Relaxed point defects in PbS2 (I4/mcm)

Each is one defect in a periodic cell, named by the atoms that it adds and removes. Nearby atoms may have rearranged, and its site needn't be the most stable one. Unless it was free, the lattice is the bulk crystal's, which may come from another functional.

One interstitial Fe atom (FePb16S32, charge +4, atomic moments summing to 2 μB), loosely relaxed in r2SCAN:
49
Lattice="6.1527 6.1527 -7.552 6.1527 6.1527 7.552 6.1527 -6.1527 -7.552" pbc="T T T"
Pb 12.328 0.073 -13.199
S 9.909 0.963 -11.293
S 12.922 2.392 -11.32
Pb 9.181 -3.044 -9.408
Pb 15.317 3.089 -9.432
Pb 9.217 3.092 -8.683
S 6.872 -2.306 -7.563
S 16.177 5.457 -7.589
S 10.023 -0.691 -7.54
S 8.461 0.654 -7.458
S 11.647 2.332 -7.493
S 6.815 3.851 -7.477
S 13.023 3.852 -7.523
S 10.009 5.527 -7.469
Pb 6.097 0.036 -5.661
Pb 12.222 0 -5.643
Pb 12.357 6.104 -5.644
Pb 9.255 3.094 -5.45
Fe 3.081 -3.062 -3.777
S 5.221 -2.398 -3.769
S 8.494 -0.803 -3.791
S 3.784 0.596 -3.793
S 9.936 0.681 -3.758
S 6.861 2.385 -3.793
S 13.118 2.371 -3.78
S 5.352 3.802 -3.773
S 11.608 3.788 -3.759
S 8.533 5.499 -3.795
S 14.687 5.576 -3.761
S 9.981 6.976 -3.763
S 13.249 8.575 -3.784
Pb 9.179 3.094 -2.101
Pb 6.11 0.057 -1.908
Pb 12.369 6.127 -1.894
Pb 6.249 6.192 -1.905
S 8.457 0.644 -0.084
S 11.653 2.324 -0.069
S 6.822 3.842 -0.067
S 10.005 5.516 -0.096
S 2.296 0.72 0.035
S 5.448 2.321 -0.037
S 8.451 6.869 -0.012
S 11.597 8.48 0.015
Pb 9.235 3.084 1.13
Pb 3.186 3.08 1.88
Pb 9.319 9.216 1.857
S 8.556 5.216 3.739
S 5.55 3.787 3.769
Pb 6.144 6.119 5.65

One interstitial Fe atom (FePb16S32, atomic moments summing to 3.6 μB), loosely relaxed in r2SCAN:
49
Lattice="6.1527 6.1527 -7.552 6.1527 6.1527 7.552 6.1527 -6.1527 -7.552" pbc="T T T"
Pb 12.27 0.007 -13.182
S 9.981 0.684 -11.393
S 12.993 2.332 -11.262
Pb 15.284 3.013 -9.456
Pb 9.167 -3.064 -9.434
Pb 8.818 2.713 -9.444
S 9.96 5.407 -7.978
S 6.896 3.767 -7.571
S 6.895 -2.367 -7.493
S 9.961 -0.793 -7.461
S 11.588 2.333 -7.521
S 13.071 3.774 -7.472
S 16.114 5.374 -7.452
S 8.538 0.692 -7.373
Pb 12.22 -0.061 -5.671
Pb 9.392 3.031 -5.686
Pb 15.393 3.098 -5.677
Pb 12.326 6.119 -5.686
Pb 9.186 -3.107 -5.648
Pb 6.158 0.115 -5.622
S 8.516 -0.735 -3.884
S 9.969 0.74 -3.851
S 14.598 5.445 -3.874
S 5.293 -2.137 -3.816
S 7.125 2.541 -3.824
S 5.628 3.964 -3.783
S 12.801 8.316 -3.792
S 13.073 2.256 -3.732
S 11.645 3.762 -3.737
S 8.519 5.428 -3.661
S 4.267 1.171 -3.639
S 10.022 6.821 -3.636
Fe 3.83 -0.788 -2.786
Pb 6.532 0.357 -1.892
Pb 9.266 3.184 -1.874
Pb 12.216 6.104 -1.859
Pb 6.271 6.167 -1.889
S 2.357 0.726 -0.165
S 5.453 2.349 -0.042
S 6.93 3.799 0.01
S 9.967 5.419 0.033
S 8.515 6.89 0.038
S 11.547 8.494 -0.02
S 11.552 2.358 0.052
S 8.573 0.743 0.187
Pb 9.281 3.085 1.903
S 5.223 3.661 3.76
S 8.038 5.044 3.83
Pb 6.146 6.1 5.674

One interstitial Fe atom (FePb16S32, charge -2, atomic moments summing to 3.6 μB), loosely relaxed in r2SCAN:
49
Lattice="6.1527 6.1527 -7.552 6.1527 6.1527 7.552 6.1527 -6.1527 -7.552" pbc="T T T"
Pb 12.329 0.177 -13.198
S 9.94 0.751 -11.388
S 13.426 2.042 -11.327
Pb 9.172 -3.086 -9.354
Pb 8.887 2.797 -9.41
S 9.94 5.473 -8.141
S 11.608 2.323 -7.606
S 6.889 3.811 -7.561
S 13.047 3.803 -7.555
S 10.011 -0.701 -7.517
S 16.121 5.401 -7.454
S 6.816 -2.293 -7.364
S 8.493 0.689 -7.385
Pb 12.197 -0.036 -5.678
Pb 9.328 3.046 -5.684
Pb 12.328 6.056 -5.657
Pb 6.047 -0.037 -5.567
S 5.057 -2.061 -3.915
S 8.522 -0.798 -3.897
S 9.902 0.751 -3.868
S 7.11 2.582 -3.852
S 5.652 4.055 -3.866
S 14.634 5.425 -3.865
S 12.822 8.316 -3.798
S 13.139 2.225 -3.726
S 11.663 3.673 -3.702
S 8.741 5.242 -3.662
S 4.191 1.353 -3.627
S 10.19 6.681 -3.617
Fe 3.756 -0.638 -2.813
Pb 6.333 6.24 -1.959
Pb 9.157 9.082 -1.922
Pb 12.286 0.025 -1.831
Pb 6.526 0.155 -1.848
Pb 9.239 3.15 -1.834
Pb 12.312 6.039 -1.828
S 2.207 0.791 -0.076
S 5.483 2.27 -0.101
S 6.851 3.822 -0.042
S 9.96 5.442 0.032
S 11.605 8.473 -0.009
S 8.489 6.888 0.065
S 8.508 0.701 0.18
S 11.483 2.431 0.159
Pb 3.019 2.905 1.931
Pb 9.355 9.267 1.867
Pb 9.205 3.205 1.969
S 5.189 3.608 3.737
S 7.892 5.118 3.918

One interstitial Fe atom (FePb16S32, charge -1, atomic moments summing to 4.3 μB), relaxed in r2SCAN:
49
Lattice="6.1527 6.1527 -7.552 6.1527 6.1527 7.552 6.1527 -6.1527 -7.552" pbc="T T T"
Pb 12.326 0.072 -13.193
S 9.998 0.701 -11.384
S 13.311 2.04 -11.383
Pb 9.152 -2.993 -9.419
Pb 8.905 2.728 -9.419
S 9.88 5.479 -7.978
S 11.562 2.354 -7.59
S 6.912 3.759 -7.597
S 9.962 -0.762 -7.496
S 13.038 3.8 -7.533
S 16.096 5.366 -7.49
S 6.878 -2.345 -7.381
S 8.514 0.699 -7.395
Pb 12.183 -0.028 -5.738
Pb 9.378 3.029 -5.655
Pb 12.353 6.12 -5.668
Pb 6.094 0.051 -5.571
S 8.496 -0.775 -3.876
S 9.939 0.713 -3.851
S 14.617 5.457 -3.875
S 5.081 -1.963 -3.772
S 13.111 2.219 -3.756
S 7.129 2.553 -3.797
S 5.658 4.011 -3.793
S 11.675 3.708 -3.748
S 8.719 5.254 -3.664
S 12.825 8.321 -3.742
S 4.185 1.339 -3.622
S 10.167 6.697 -3.633
Fe 3.664 -0.609 -2.788
Pb 6.383 6.194 -1.998
Pb 9.085 9.072 -1.962
Pb 12.21 -0.085 -1.904
Pb 6.521 0.289 -1.882
Pb 9.293 3.139 -1.836
Pb 12.271 6.093 -1.826
S 2.284 0.797 -0.162
S 5.471 2.332 -0.072
S 6.932 3.796 -0.001
S 11.564 8.486 -0.024
S 11.534 2.384 0.148
S 9.965 5.415 0.069
S 8.522 6.892 0.079
S 8.556 0.737 0.156
Pb 9.26 9.257 1.848
Pb 3 2.937 1.949
Pb 9.283 3.147 1.973
S 5.205 3.627 3.813
S 7.912 5.126 3.797

One interstitial Fe atom (FePb16S32, charge +1, atomic moments summing to 1 μB), relaxed in r2SCAN:
49
Lattice="6.1527 6.1527 -7.552 6.1527 6.1527 7.552 6.1527 -6.1527 -7.552" pbc="T T T"
Pb 12.311 0.103 -13.194
S 9.943 0.996 -11.305
S 12.971 2.439 -11.326
Pb 9.184 -3.062 -9.41
Pb 15.332 3.098 -9.423
Pb 9.204 3.085 -8.726
S 6.876 -2.272 -7.56
S 16.19 5.48 -7.587
S 10.038 -0.679 -7.533
S 11.721 2.276 -7.5
S 6.733 3.907 -7.458
S 13.019 3.884 -7.532
S 10.051 5.555 -7.452
S 8.425 0.614 -7.424
Pb 6.018 -0.04 -5.644
Pb 12.239 -0.045 -5.635
Pb 12.389 6.211 -5.631
Pb 9.297 3.091 -5.5
Fe 3.082 -3.064 -3.776
S 5.238 -2.353 -3.766
S 8.521 -0.823 -3.795
S 3.725 0.631 -3.772
S 9.906 0.72 -3.755
S 6.891 2.401 -3.8
S 13.118 2.384 -3.785
S 5.351 3.792 -3.768
S 11.577 3.775 -3.753
S 8.564 5.458 -3.797
S 14.744 5.544 -3.781
S 9.953 6.997 -3.757
S 13.23 8.528 -3.787
Pb 9.156 3.083 -2.052
Pb 6.077 -0.041 -1.921
Pb 6.234 6.227 -1.915
Pb 12.45 6.21 -1.91
S 8.417 0.616 -0.103
S 11.738 2.269 -0.094
S 6.75 3.898 -0.054
S 10.043 5.558 -0.127
S 2.282 0.694 0.033
S 5.45 2.292 -0.023
S 8.434 6.856 -0.018
S 11.594 8.449 0.007
Pb 9.258 3.084 1.173
Pb 3.154 3.084 1.868
Pb 9.3 9.24 1.856
S 5.498 3.739 3.774
S 8.523 5.181 3.752
Pb 6.163 6.079 5.646

One interstitial Fe atom (FePb16S32, charge +3, atomic moments summing to 2.8 μB), loosely relaxed in r2SCAN:
49
Lattice="6.1527 6.1527 -7.552 6.1527 6.1527 7.552 6.1527 -6.1527 -7.552" pbc="T T T"
Pb 12.327 0.066 -13.2
S 9.922 0.967 -11.304
S 12.922 2.402 -11.325
Pb 9.185 -3.056 -9.407
Pb 15.32 3.098 -9.426
Pb 9.195 3.09 -8.671
S 6.865 -2.286 -7.564
S 16.178 5.463 -7.594
S 10.029 -0.692 -7.539
S 11.658 2.318 -7.495
S 6.794 3.867 -7.456
S 13.008 3.871 -7.526
S 10.02 5.529 -7.463
S 8.455 0.644 -7.438
Pb 6.062 0.039 -5.657
Pb 12.229 -0.016 -5.643
Pb 12.351 6.135 -5.642
Pb 9.314 3.084 -5.443
Fe 3.082 -3.065 -3.776
S 5.218 -2.386 -3.769
S 8.506 -0.814 -3.796
S 3.76 0.613 -3.776
S 9.928 0.691 -3.752
S 6.866 2.384 -3.802
S 13.115 2.371 -3.785
S 5.356 3.804 -3.769
S 11.603 3.79 -3.753
S 8.542 5.486 -3.8
S 14.709 5.562 -3.777
S 9.966 6.989 -3.756
S 13.251 8.562 -3.784
Pb 9.146 3.089 -2.109
Pb 6.115 0.037 -1.909
Pb 12.406 6.132 -1.895
Pb 6.243 6.196 -1.909
S 8.449 0.645 -0.091
S 11.675 2.309 -0.096
S 6.813 3.858 -0.059
S 10.014 5.529 -0.114
S 2.292 0.713 0.04
S 5.462 2.305 -0.027
S 8.443 6.868 -0.013
S 11.605 8.462 0.012
Pb 9.27 3.084 1.118
Pb 3.16 3.079 1.872
Pb 9.293 9.234 1.855
S 5.548 3.774 3.772
S 8.547 5.209 3.751
Pb 6.147 6.114 5.65
